Relaxed structures from a DFT study of the reaction O-H* + ZnCl2 → O-ZnCl* + HCl (first ligand exchange) on hydroxylated β-Ga2O3(010), with 5.8 terminal OH and 5.8 bridging OH per nm²

They can include metastable forms and reference structures, such as a clean host or a free molecule. Learned potentials proposed many of the starting structures, and made any amorphous part.

A slab (Cl2Ga48H32O88Zn), relaxed in r2SCAN+rVV10 with the first 64 atoms held:
171
Lattice="11.595 0 0 -2.9132 11.8541 0 0 0 27.5" pbc="T T F"
H 0.086 2.013 6
H 5.876 2.017 6.003
H 3.481 5.823 6.08
H 9.279 5.826 6.08
H 0.776 6.104 6.14
H 6.575 6.106 6.142
H 3.143 9.469 6.338
H 8.938 9.467 6.337
O 2.661 6.245 6.365
O 8.458 6.245 6.366
O -0.102 5.953 6.536
O 5.697 5.956 6.537
O 2.764 10.25 6.752
O 8.56 10.249 6.751
O -0.211 1.915 6.909
O 5.583 1.913 6.912
H -0.789 7.461 7.334
H 5.008 7.463 7.335
H 4.661 0.448 7.402
H 10.461 0.448 7.402
H -1.98 11.414 7.382
H 3.818 11.414 7.382
H 4.384 3.201 7.571
H 10.173 3.206 7.567
Ga 0.117 4.928 8.009
Ga 5.914 4.929 8.009
Ga 2.827 6.977 7.999
Ga 8.624 6.977 8
O 1.466 0.061 8.066
O 7.263 0.061 8.067
O -1.32 7.886 8.054
O 4.477 7.888 8.054
O 1.3 11.826 8.139
O 7.098 11.827 8.137
O 1.547 3.789 8.156
O 7.344 3.789 8.156
O 4.306 3.982 8.152
O 10.102 3.982 8.155
O 1.374 8.075 8.207
O 7.172 8.075 8.207
Ga 1.709 9.922 8.244
Ga 7.506 9.922 8.243
Ga 1.116 1.959 8.26
Ga 6.912 1.959 8.261
Ga 2.921 4.041 9.534
Ga 8.717 4.042 9.535
Ga 4.236 1.048 9.645
Ga 10.034 1.049 9.644
O 2.686 2.036 9.598
O 8.483 2.036 9.598
O 0.06 5.902 9.586
O 5.857 5.903 9.587
O 2.857 5.961 9.554
O 8.654 5.961 9.555
Ga -0.029 7.827 9.558
Ga 5.768 7.827 9.558
O 0.17 9.835 9.603
O 5.967 9.835 9.604
Ga -1.381 10.825 9.586
Ga 4.416 10.825 9.586
O 2.834 9.941 9.747
O 8.632 9.941 9.747
O 0.026 1.931 9.768
O 5.823 1.93 9.769
O -1.291 7.877 11.043
O 4.511 7.883 11.04
O 1.541 3.85 11.134
O 7.333 3.852 11.136
O 4.141 3.983 11.068
O 9.942 3.983 11.058
Ga -0.034 4.835 11.07
Ga 5.752 4.843 11.079
Ga 2.904 7.008 11.06
Ga 8.695 7.005 11.065
O 1.33 8.008 11.133
O 7.128 8.013 11.134
O 4.277 0.047 11.186
O 10.073 0.052 11.19
Ga 1.33 1.876 11.218
Ga 7.121 1.874 11.225
Ga 1.549 9.992 11.211
Ga 7.346 9.996 11.211
O -1.404 11.816 11.154
O 4.394 11.819 11.156
O 2.774 2.057 12.646
Ga 2.981 4.048 12.606
Ga 8.762 4.05 12.567
O 0.032 5.884 12.585
O 5.833 5.894 12.589
O 2.808 5.971 12.575
O 8.602 5.967 12.584
Ga -0.112 7.805 12.555
Ga 5.688 7.819 12.562
O 0.094 9.787 12.64
O 5.896 9.812 12.641
Ga 4.351 1.067 12.728
Ga 10.144 1.073 12.73
O 0.164 1.937 12.742
O 5.961 1.937 12.748
O 8.566 2.072 12.666
O 2.717 9.927 12.733
O 8.511 9.925 12.739
Ga -1.473 10.8 12.7
Ga 4.322 10.813 12.709
O -1.389 7.817 14.036
O 4.401 7.878 14.008
O 10.03 4.037 14.051
O 4.208 4.061 14.095
Ga 0.053 4.831 14.088
Ga 5.817 4.892 14.124
Ga 2.832 6.989 14.088
Ga 8.587 6.99 14.105
O 1.265 7.964 14.147
O 7.038 7.963 14.14
O 4.282 0.016 14.233
Ga 1.433 1.875 14.234
O 1.625 3.904 14.164
O 7.39 3.915 14.2
Ga 1.462 9.966 14.225
Ga 7.242 9.971 14.224
O -1.434 11.804 14.247
O 10.081 0.043 14.255
Ga 7.194 1.888 14.272
O 4.367 11.824 14.26
Ga 8.903 4.003 15.535
Ga -0.252 7.868 15.498
Ga 5.491 7.868 15.538
O 0.032 2.033 15.611
O 2.809 2.101 15.569
O 8.593 2.15 15.623
O 0.218 5.924 15.623
O 8.655 5.93 15.629
O 5.904 5.99 15.622
O 0.044 9.698 15.585
O 5.854 9.703 15.594
O 5.826 1.957 15.661
Ga 3.096 3.974 15.679
O 2.794 5.983 15.673
O 2.748 9.901 15.738
O 8.555 9.85 15.717
Ga 4.229 0.994 15.812
Ga 10.046 1.045 15.819
H 1.199 5.903 15.82
Ga -1.412 10.802 15.809
Ga 4.401 10.808 15.816
H 5.691 2.775 16.188
H 5.44 5.487 16.341
H 0.424 2.403 16.424
H 9.092 6.392 16.374
H 3.33 6.514 16.361
H 8.025 10.21 16.462
H 2.213 10.328 16.456
O 4.604 4.059 16.829
O 4.379 7.536 16.992
O -1.126 7.383 17.089
O 9.801 4.176 17.183
O 10.284 0.042 17.296
O 1.533 11.794 17.26
O -1.251 11.563 17.421
O 4.599 11.552 17.436
H 4.033 8.3 17.462
Cl 1.512 3.997 17.608
H 6.7 0.116 17.745
H 0.67 11.666 17.691
H 6.5 11.733 17.7
H 0.813 0.009 17.771
H 9.6 3.512 17.85
H 4.356 4.053 17.759
Zn -0.418 5.482 17.802
H -1.227 8.011 17.815
Cl -0.483 6.035 19.888

A slab (Cl2Ga48H32O88Zn), relaxed in r2SCAN+rVV10 with the first 64 atoms held:
171
Lattice="11.595 0 0 -2.9132 11.8541 0 0 0 27.5" pbc="T T F"
H 0.086 2.013 6
H 5.876 2.017 6.003
H 3.481 5.823 6.08
H 9.279 5.826 6.08
H 0.776 6.104 6.14
H 6.575 6.106 6.142
H 3.143 9.469 6.338
H 8.938 9.467 6.337
O 2.661 6.245 6.365
O 8.458 6.245 6.366
O -0.102 5.953 6.536
O 5.697 5.956 6.537
O 2.764 10.25 6.752
O 8.56 10.249 6.751
O -0.211 1.915 6.909
O 5.583 1.913 6.912
H -0.789 7.461 7.334
H 5.008 7.463 7.335
H 4.661 0.448 7.402
H 10.461 0.448 7.402
H -1.98 11.414 7.382
H 3.818 11.414 7.382
H 4.384 3.201 7.571
H 10.173 3.206 7.567
Ga 0.117 4.928 8.009
Ga 5.914 4.929 8.009
Ga 2.827 6.977 7.999
Ga 8.624 6.977 8
O 1.466 0.061 8.066
O 7.263 0.061 8.067
O -1.32 7.886 8.054
O 4.477 7.888 8.054
O 1.3 11.826 8.139
O 7.098 11.827 8.137
O 1.547 3.789 8.156
O 7.344 3.789 8.156
O 4.306 3.982 8.152
O 10.102 3.982 8.155
O 1.374 8.075 8.207
O 7.172 8.075 8.207
Ga 1.709 9.922 8.244
Ga 7.506 9.922 8.243
Ga 1.116 1.959 8.26
Ga 6.912 1.959 8.261
Ga 2.921 4.041 9.534
Ga 8.717 4.042 9.535
Ga 4.236 1.048 9.645
Ga 10.034 1.049 9.644
O 2.686 2.036 9.598
O 8.483 2.036 9.598
O 0.06 5.902 9.586
O 5.857 5.903 9.587
O 2.857 5.961 9.554
O 8.654 5.961 9.555
Ga -0.029 7.827 9.558
Ga 5.768 7.827 9.558
O 0.17 9.835 9.603
O 5.967 9.835 9.604
Ga -1.381 10.825 9.586
Ga 4.416 10.825 9.586
O 2.834 9.941 9.747
O 8.632 9.941 9.747
O 0.026 1.931 9.768
O 5.823 1.93 9.769
O 4.148 3.981 11.049
O -1.292 7.878 11.043
O 4.508 7.88 11.044
O 1.542 3.847 11.131
O 7.341 3.85 11.135
O 9.947 3.979 11.05
Ga -0.034 4.838 11.068
Ga 5.761 4.838 11.07
Ga 2.9 7.002 11.076
Ga 8.696 6.999 11.079
O 1.329 8.011 11.139
O 7.13 8.014 11.141
O 4.396 11.818 11.15
O 4.276 0.043 11.184
O 10.07 0.047 11.187
Ga 1.332 1.87 11.218
Ga 7.13 1.873 11.213
Ga 1.546 9.986 11.212
Ga 7.35 9.99 11.212
O -1.399 11.814 11.156
Ga 2.982 4.049 12.568
Ga 8.784 4.048 12.567
O 0.04 5.897 12.572
O 5.856 5.899 12.571
O 2.817 5.966 12.597
O 8.615 5.964 12.606
Ga -0.127 7.813 12.572
Ga 5.676 7.814 12.572
Ga 4.354 1.063 12.722
Ga 10.15 1.061 12.73
O 0.173 1.916 12.741
O 5.964 1.931 12.729
O 2.778 2.057 12.654
O 8.572 2.06 12.661
O 0.091 9.798 12.652
O 5.89 9.8 12.652
O 2.704 9.937 12.744
O 8.507 9.947 12.744
Ga -1.475 10.818 12.715
Ga 4.317 10.803 12.691
O 4.295 4.009 13.999
O 10.081 3.991 14.013
O -1.407 7.848 14.032
O 4.396 7.84 14.025
Ga 0.076 4.88 14.087
Ga 5.88 4.898 14.096
O 4.276 0.029 14.247
Ga 7.203 1.903 14.232
O 1.64 3.915 14.151
O 7.436 3.903 14.182
Ga 2.809 6.954 14.153
Ga 8.599 6.967 14.153
O 1.25 7.937 14.166
O 7.045 7.957 14.166
Ga 1.439 9.955 14.234
Ga 7.245 9.953 14.231
O 4.355 11.83 14.23
O 10.061 0.03 14.254
Ga 1.417 1.906 14.25
O -1.427 11.829 14.271
Ga 3.231 4.006 15.534
Ga 8.998 3.987 15.532
Ga -0.283 7.839 15.542
O 0.03 1.987 15.632
O 5.832 1.968 15.643
O 2.777 2.183 15.621
O 0.109 5.936 15.606
O 5.927 5.966 15.604
Ga 5.486 7.855 15.556
O 0.065 9.69 15.594
O 5.85 9.705 15.624
O 8.567 2.135 15.657
O 2.873 5.882 15.69
O 8.665 5.887 15.683
O 2.805 9.843 15.675
O 8.549 9.873 15.717
Ga 10.039 1.029 15.811
Ga 4.212 1.055 15.779
Ga -1.398 10.778 15.803
Ga 4.4 10.804 15.762
H -0.029 2.754 16.232
H 5.688 2.8 16.161
H -0.337 5.462 16.345
H 5.513 5.475 16.355
H 3.402 6.397 16.385
H 9.177 6.388 16.381
H 8.027 10.256 16.458
H 2.381 9.793 16.553
O 4.616 4.02 16.813
O 10.313 4.017 16.88
H 7.447 0.972 16.953
O -1.325 7.508 17.031
O 4.426 7.484 17.014
O 7.367 0.043 17.234
O 10.301 0.009 17.282
O 4.234 0.119 17.321
O -1.265 11.492 17.448
H 4.109 8.194 17.59
H -1.563 8.264 17.574
H 0.401 11.813 17.64
H 0.829 0.056 17.743
H 4.494 3.712 17.721
H 6.556 11.702 17.747
H 10.012 4.009 17.793
Zn 5.799 0.02 18.582
Cl 2.899 9.693 18.933
Cl 5.966 2.038 19.382

A slab (Cl2Ga48H32O88Zn), relaxed in r2SCAN+rVV10 with the first 64 atoms held:
171
Lattice="11.595 0 0 -2.9132 11.8541 0 0 0 27.5" pbc="T T F"
H 0.086 2.013 6
H 5.876 2.017 6.003
H 3.481 5.823 6.08
H 9.279 5.826 6.08
H 0.776 6.104 6.14
H 6.575 6.106 6.142
H 3.143 9.469 6.338
H 8.938 9.467 6.337
O 2.661 6.245 6.365
O 8.458 6.245 6.366
O -0.102 5.953 6.536
O 5.697 5.956 6.537
O 2.764 10.25 6.752
O 8.56 10.249 6.751
O -0.211 1.915 6.909
O 5.583 1.913 6.912
H -0.789 7.461 7.334
H 5.008 7.463 7.335
H 4.661 0.448 7.402
H 10.461 0.448 7.402
H -1.98 11.414 7.382
H 3.818 11.414 7.382
H 4.384 3.201 7.571
H 10.173 3.206 7.567
Ga 0.117 4.928 8.009
Ga 5.914 4.929 8.009
Ga 2.827 6.977 7.999
Ga 8.624 6.977 8
O 1.466 0.061 8.066
O 7.263 0.061 8.067
O -1.32 7.886 8.054
O 4.477 7.888 8.054
O 1.3 11.826 8.139
O 7.098 11.827 8.137
O 1.547 3.789 8.156
O 7.344 3.789 8.156
O 4.306 3.982 8.152
O 10.102 3.982 8.155
O 1.374 8.075 8.207
O 7.172 8.075 8.207
Ga 1.709 9.922 8.244
Ga 7.506 9.922 8.243
Ga 1.116 1.959 8.26
Ga 6.912 1.959 8.261
Ga 2.921 4.041 9.534
Ga 8.717 4.042 9.535
Ga 4.236 1.048 9.645
Ga 10.034 1.049 9.644
O 2.686 2.036 9.598
O 8.483 2.036 9.598
O 0.06 5.902 9.586
O 5.857 5.903 9.587
O 2.857 5.961 9.554
O 8.654 5.961 9.555
Ga -0.029 7.827 9.558
Ga 5.768 7.827 9.558
O 0.17 9.835 9.603
O 5.967 9.835 9.604
Ga -1.381 10.825 9.586
Ga 4.416 10.825 9.586
O 2.834 9.941 9.747
O 8.632 9.941 9.747
O 0.026 1.931 9.768
O 5.823 1.93 9.769
O 4.148 3.984 11.048
O 4.507 7.879 11.047
O 1.543 3.851 11.128
O 7.336 3.851 11.129
O 9.942 3.978 11.051
Ga -0.039 4.832 11.061
Ga 5.76 4.839 11.068
Ga 2.896 7.007 11.069
Ga 8.699 7.002 11.077
O -1.286 7.871 11.056
O 1.327 8.007 11.14
O 7.131 8.015 11.137
O 4.274 0.045 11.189
O 10.074 0.049 11.188
Ga 1.333 1.868 11.218
Ga 7.125 1.869 11.22
Ga 1.546 9.985 11.208
Ga 7.349 9.994 11.21
O -1.402 11.812 11.157
O 4.397 11.814 11.158
Ga 2.975 4.049 12.556
Ga 8.766 4.05 12.562
O 0.057 5.884 12.568
O 5.857 5.909 12.564
O 2.822 5.971 12.596
O 8.617 5.967 12.6
Ga -0.127 7.801 12.598
Ga 5.688 7.819 12.562
O 0.089 9.785 12.64
O 5.888 9.794 12.649
Ga 4.35 1.064 12.735
Ga 10.148 1.085 12.721
O 0.169 1.944 12.733
O 5.962 1.929 12.736
O 2.778 2.065 12.653
O 8.565 2.069 12.656
O 2.711 9.921 12.732
O 8.511 9.927 12.741
Ga -1.474 10.808 12.714
Ga 4.315 10.81 12.712
O 10.069 4.009 14.011
O 4.278 4.063 13.992
Ga 0.068 4.861 14.069
Ga 5.884 4.918 14.093
Ga 2.823 6.985 14.127
O -1.356 7.774 14.091
O 4.42 7.812 14.06
O 4.272 0.026 14.248
O 10.05 0.054 14.233
O 1.635 3.895 14.174
O 7.418 3.912 14.166
Ga 8.626 6.951 14.16
O 1.248 7.916 14.18
O 7.067 7.941 14.169
Ga 1.424 9.962 14.208
Ga 7.249 9.985 14.221
Ga 1.408 1.88 14.253
Ga 7.191 1.898 14.258
O -1.447 11.828 14.251
O 4.355 11.828 14.262
Ga 3.246 3.926 15.513
Ga 8.988 3.99 15.528
Ga 5.581 7.867 15.527
O 0.018 9.731 15.52
O 0.014 1.961 15.634
O 5.802 1.96 15.618
O 2.796 2.127 15.612
O 8.564 2.167 15.639
O 5.832 5.97 15.625
Ga -0.244 7.878 15.648
O 5.85 9.717 15.559
O 2.795 9.792 15.604
O 0.183 5.876 15.662
O 2.723 5.883 15.743
O 8.609 5.858 15.682
O 8.517 9.937 15.71
Ga 4.218 0.971 15.849
Ga 9.997 1.023 15.813
Ga -1.424 10.807 15.82
Ga 4.373 10.791 15.796
H 1.715 5.856 15.859
H -0.021 2.726 16.236
H 5.76 2.72 16.228
H 5.405 5.407 16.33
H -0.338 5.366 16.35
H 9.131 6.396 16.37
H 2.3 9.818 16.443
H 7.987 10.278 16.464
O 4.589 4.055 16.809
O 10.343 4.064 16.861
O -1.596 7.58 16.896
O 4.714 7.784 17.224
O 4.498 0.036 17.347
O 10.166 0.011 17.291
O -1.209 11.594 17.414
O 4.471 11.363 17.493
H 0.889 0.141 17.737
H 4.247 4.133 17.718
Zn 3.126 6.751 17.681
H 4.741 8.636 17.68
H 6.375 11.715 17.686
H 10.08 4.019 17.784
H -1.299 7.676 17.804
Cl 1.325 8.095 17.754
H 0.727 11.695 17.759
H 3.611 11.711 17.779
Cl 2.994 5.154 19.149

A slab (Cl2Ga48H32O88Zn), relaxed in r2SCAN+rVV10 with the first 64 atoms held:
171
Lattice="11.595 0 0 -2.9132 11.8541 0 0 0 27.5" pbc="T T F"
H 0.086 2.013 6
H 5.876 2.017 6.003
H 3.481 5.823 6.08
H 9.279 5.826 6.08
H 0.776 6.104 6.14
H 6.575 6.106 6.142
H 3.143 9.469 6.338
H 8.938 9.467 6.337
O 2.661 6.245 6.366
O 8.458 6.245 6.366
O -0.102 5.953 6.536
O 5.697 5.956 6.538
O 2.764 10.25 6.752
O 8.56 10.249 6.75
O -0.211 1.915 6.909
O 5.583 1.913 6.912
H -0.789 7.461 7.334
H 5.008 7.463 7.335
H 4.661 0.448 7.402
H 10.461 0.448 7.402
H -1.98 11.414 7.382
H 3.818 11.414 7.382
H 4.384 3.201 7.571
H 10.173 3.206 7.567
Ga 0.117 4.928 8.009
Ga 5.914 4.929 8.009
Ga 2.827 6.977 7.999
Ga 8.624 6.977 8
O 1.466 0.061 8.066
O 7.262 0.062 8.067
O -1.32 7.886 8.054
O 4.476 7.888 8.054
O 1.3 11.826 8.138
O 7.098 11.827 8.137
O 1.547 3.789 8.156
O 7.344 3.789 8.156
O 4.306 3.982 8.152
O 10.102 3.982 8.155
O 1.374 8.075 8.206
O 7.172 8.075 8.206
Ga 1.709 9.922 8.244
Ga 7.506 9.922 8.244
Ga 1.116 1.959 8.26
Ga 6.912 1.959 8.261
Ga 2.921 4.041 9.534
Ga 8.717 4.042 9.535
Ga 4.236 1.048 9.644
Ga 10.034 1.049 9.644
O 2.686 2.036 9.598
O 8.483 2.036 9.598
O 0.06 5.902 9.586
O 5.857 5.903 9.587
O 2.857 5.961 9.554
O 8.654 5.961 9.554
Ga -0.03 7.827 9.558
Ga 5.768 7.827 9.558
O 0.17 9.834 9.603
O 5.967 9.835 9.604
Ga -1.381 10.825 9.586
Ga 4.416 10.825 9.586
O 2.834 9.941 9.747
O 8.632 9.941 9.747
O 0.026 1.931 9.768
O 5.823 1.93 9.769
O 4.514 7.878 11.044
O 1.542 3.849 11.13
O 7.333 3.854 11.132
O 4.142 3.984 11.071
O 9.939 3.981 11.056
Ga -0.035 4.83 11.061
Ga 5.752 4.843 11.078
Ga 2.903 7.008 11.061
Ga 8.699 7.007 11.063
O -1.289 7.882 11.052
O 1.331 8.009 11.135
O 7.13 8.013 11.136
O 4.275 0.043 11.184
O 10.076 0.05 11.191
Ga 1.329 1.878 11.22
Ga 7.124 1.871 11.222
Ga 1.548 9.988 11.211
Ga 7.351 9.995 11.214
O -1.406 11.817 11.155
O 4.397 11.816 11.156
O 2.776 2.059 12.647
Ga 2.982 4.048 12.611
Ga 8.752 4.054 12.56
O 0.035 5.886 12.567
O 5.841 5.891 12.593
O 2.809 5.97 12.576
O 8.61 5.975 12.582
Ga -0.112 7.804 12.571
Ga 5.696 7.814 12.563
O 0.093 9.785 12.639
O 5.901 9.803 12.647
Ga 4.351 1.068 12.723
Ga 10.146 1.075 12.73
O 0.162 1.946 12.742
O 5.959 1.939 12.74
O 8.567 2.07 12.657
O 2.72 9.927 12.733
O 8.518 9.915 12.743
Ga -1.471 10.803 12.703
Ga 4.327 10.808 12.708
O 10.017 4.057 14.034
O 4.414 7.847 14.014
O 4.202 4.079 14.113
Ga 0.055 4.821 14.057
Ga 5.818 4.881 14.119
Ga 2.831 6.975 14.097
Ga 8.615 6.98 14.118
O -1.363 7.791 14.091
O 4.285 0.027 14.231
Ga 1.435 1.883 14.239
O 1.628 3.901 14.156
O 7.379 3.894 14.188
O 1.277 7.966 14.152
O 7.051 7.952 14.166
Ga 1.463 9.977 14.222
Ga 7.252 9.97 14.231
O -1.438 11.816 14.244
O 10.088 0.043 14.253
Ga 7.192 1.886 14.263
O 4.366 11.824 14.254
Ga 8.932 3.984 15.53
Ga -0.177 7.864 15.533
Ga 5.492 7.883 15.539
O 0.029 2.043 15.608
O 2.809 2.114 15.581
O 8.594 2.139 15.607
O 0.146 5.888 15.579
O 0.043 9.72 15.552
O 5.851 9.714 15.586
O 5.825 1.958 15.659
Ga 3.081 3.989 15.703
O 8.581 5.918 15.658
O 2.792 5.985 15.679
O 5.96 5.968 15.667
O 2.753 9.903 15.738
O 8.559 9.854 15.723
Ga 4.225 1 15.814
Ga 10.051 1.043 15.82
Ga -1.409 10.807 15.804
Ga 4.4 10.821 15.816
H 1.085 5.825 15.878
H 7.662 6.001 15.995
H 5.707 2.773 16.191
H 0.392 2.454 16.414
H 5.432 5.45 16.351
H 3.322 6.503 16.369
H 8.033 10.221 16.468
H 2.216 10.329 16.456
O 4.614 4.098 16.833
O 4.414 7.532 17.002
O 9.851 4.126 17.15
O 10.292 0.031 17.289
O -0.5 7.467 17.315
O 1.539 11.799 17.26
O -1.232 11.558 17.42
O 4.601 11.56 17.437
H 4.062 8.298 17.465
Cl 1.509 4.061 17.614
H 0.674 11.67 17.688
H 6.511 11.729 17.704
H 0.839 0.017 17.777
H 6.7 0.118 17.75
H 4.375 4.106 17.766
H 9.577 3.539 17.862
Zn -0.521 5.529 17.887
H -0.603 8.156 17.98
Cl -0.9 5.591 20.016

A slab (Ga48H32O88), relaxed in r2SCAN+rVV10 with the first 64 atoms held:
168
Lattice="11.595 0 0 -2.9132 11.8541 0 0 0 27.5" pbc="T T F"
H 0.086 2.013 6
H 5.876 2.017 6.003
H 3.481 5.823 6.08
H 9.279 5.826 6.08
H 0.776 6.104 6.14
H 6.575 6.106 6.142
H 3.143 9.469 6.338
H 8.938 9.467 6.337
O 2.661 6.245 6.366
O 8.458 6.245 6.366
O -0.102 5.953 6.536
O 5.697 5.956 6.538
O 2.764 10.25 6.752
O 8.56 10.249 6.75
O -0.211 1.915 6.909
O 5.583 1.913 6.912
H -0.789 7.461 7.334
H 5.008 7.463 7.335
H 4.661 0.448 7.402
H 10.461 0.448 7.402
H -1.98 11.414 7.382
H 3.818 11.414 7.382
H 4.384 3.201 7.571
H 10.173 3.206 7.567
Ga 0.117 4.928 8.009
Ga 5.914 4.929 8.009
Ga 2.827 6.977 7.999
Ga 8.624 6.977 8
O 1.466 0.061 8.066
O 7.262 0.062 8.067
O -1.32 7.886 8.054
O 4.476 7.888 8.054
O 1.3 11.826 8.138
O 7.098 11.827 8.137
O 1.547 3.789 8.156
O 7.344 3.789 8.156
O 4.306 3.982 8.152
O 10.102 3.982 8.155
O 1.374 8.075 8.206
O 7.172 8.075 8.206
Ga 1.709 9.922 8.244
Ga 7.506 9.922 8.244
Ga 1.116 1.959 8.26
Ga 6.912 1.959 8.261
Ga 2.921 4.041 9.534
Ga 8.717 4.042 9.535
Ga 4.236 1.048 9.644
Ga 10.034 1.049 9.644
O 2.686 2.036 9.598
O 8.483 2.036 9.598
O 0.06 5.902 9.586
O 5.857 5.903 9.587
O 2.857 5.961 9.554
O 8.654 5.961 9.554
Ga -0.03 7.827 9.558
Ga 5.768 7.827 9.558
O 0.17 9.834 9.603
O 5.967 9.835 9.604
Ga -1.381 10.825 9.586
Ga 4.416 10.825 9.586
O 2.834 9.941 9.747
O 8.632 9.941 9.747
O 0.026 1.931 9.768
O 5.823 1.93 9.769
O 4.149 3.979 11.049
O 4.509 7.879 11.042
O 1.538 3.856 11.128
O 7.342 3.852 11.132
O 9.946 3.989 11.053
Ga 5.762 4.834 11.065
Ga -0.039 4.855 11.086
Ga 2.897 7.009 11.068
Ga 8.701 7 11.074
O -1.285 7.874 11.061
O 1.33 8.01 11.144
O 7.129 8.008 11.138
O 4.272 0.046 11.185
O 10.078 0.042 11.185
Ga 1.325 1.877 11.214
Ga 7.131 1.87 11.218
Ga 1.547 9.986 11.212
Ga 7.349 9.986 11.209
O -1.407 11.82 11.15
O 4.398 11.812 11.156
O 2.771 2.07 12.647
O 8.573 2.056 12.644
Ga 8.779 4.048 12.572
Ga 2.972 4.055 12.557
O 0.048 5.899 12.603
O 5.856 5.894 12.571
O 2.816 5.967 12.586
O 8.632 5.974 12.602
Ga -0.127 7.815 12.606
Ga 5.681 7.808 12.562
O 0.095 9.794 12.635
O 5.891 9.792 12.649
Ga 4.354 1.08 12.716
Ga 10.146 1.064 12.722
O 0.156 1.946 12.737
O 5.971 1.93 12.734
O 2.71 9.936 12.745
O 8.513 9.915 12.738
Ga -1.474 10.802 12.693
Ga 4.321 10.809 12.709
O 4.275 4.023 14.008
O 10.072 3.988 14.011
O 4.394 7.82 14.019
Ga 0.057 4.883 14.133
Ga 5.877 4.871 14.079
Ga 2.796 6.956 14.132
Ga 8.639 6.989 14.142
O -1.371 7.855 14.115
O 10.079 0.023 14.238
O 4.285 0.06 14.237
Ga 1.407 1.905 14.223
Ga 7.22 1.89 14.249
O 1.63 3.915 14.158
O 7.416 3.876 14.166
O 7.045 7.936 14.175
O 1.256 7.952 14.192
Ga 1.444 9.988 14.223
Ga 7.24 9.951 14.22
O -1.436 11.839 14.217
O 4.369 11.826 14.257
Ga 3.176 4 15.513
Ga 5.488 7.867 15.528
O 0.05 9.777 15.528
O 8.622 2.135 15.605
O 2.775 2.165 15.622
Ga 9.022 3.977 15.552
O -0.015 5.916 15.644
O 5.939 5.926 15.648
O 8.554 5.882 15.643
Ga -0.192 7.861 15.624
O 5.837 9.705 15.581
O 0.091 1.958 15.728
O 5.835 1.96 15.651
O 2.819 5.891 15.673
O 2.747 9.907 15.737
O 8.546 9.857 15.713
Ga 4.213 1.036 15.806
Ga 10.049 1.009 15.808
Ga -1.423 10.804 15.759
Ga 4.394 10.818 15.813
H 7.63 5.946 15.964
H 5.794 2.732 16.242
H 5.41 5.432 16.335
H 0.659 1.603 16.444
H -0.5 5.46 16.384
H 3.342 6.395 16.362
H 8.009 10.212 16.454
H 2.204 10.291 16.463
O 4.515 4.071 16.854
O 10.046 4.249 17.049
O 4.438 7.504 17.008
O 4.394 0.022 17.288
O -1.416 11.809 17.275
O 7.324 11.848 17.292
H 10.474 3.456 17.38
O -0.545 7.801 17.392
H 4.052 8.274 17.436
O 4.571 11.541 17.447
H 6.681 0.137 17.736
H -2.261 11.714 17.739
H 6.441 11.716 17.685
H 0.611 11.757 17.698
H 4.226 4.105 17.77
H -0.447 8.667 17.795
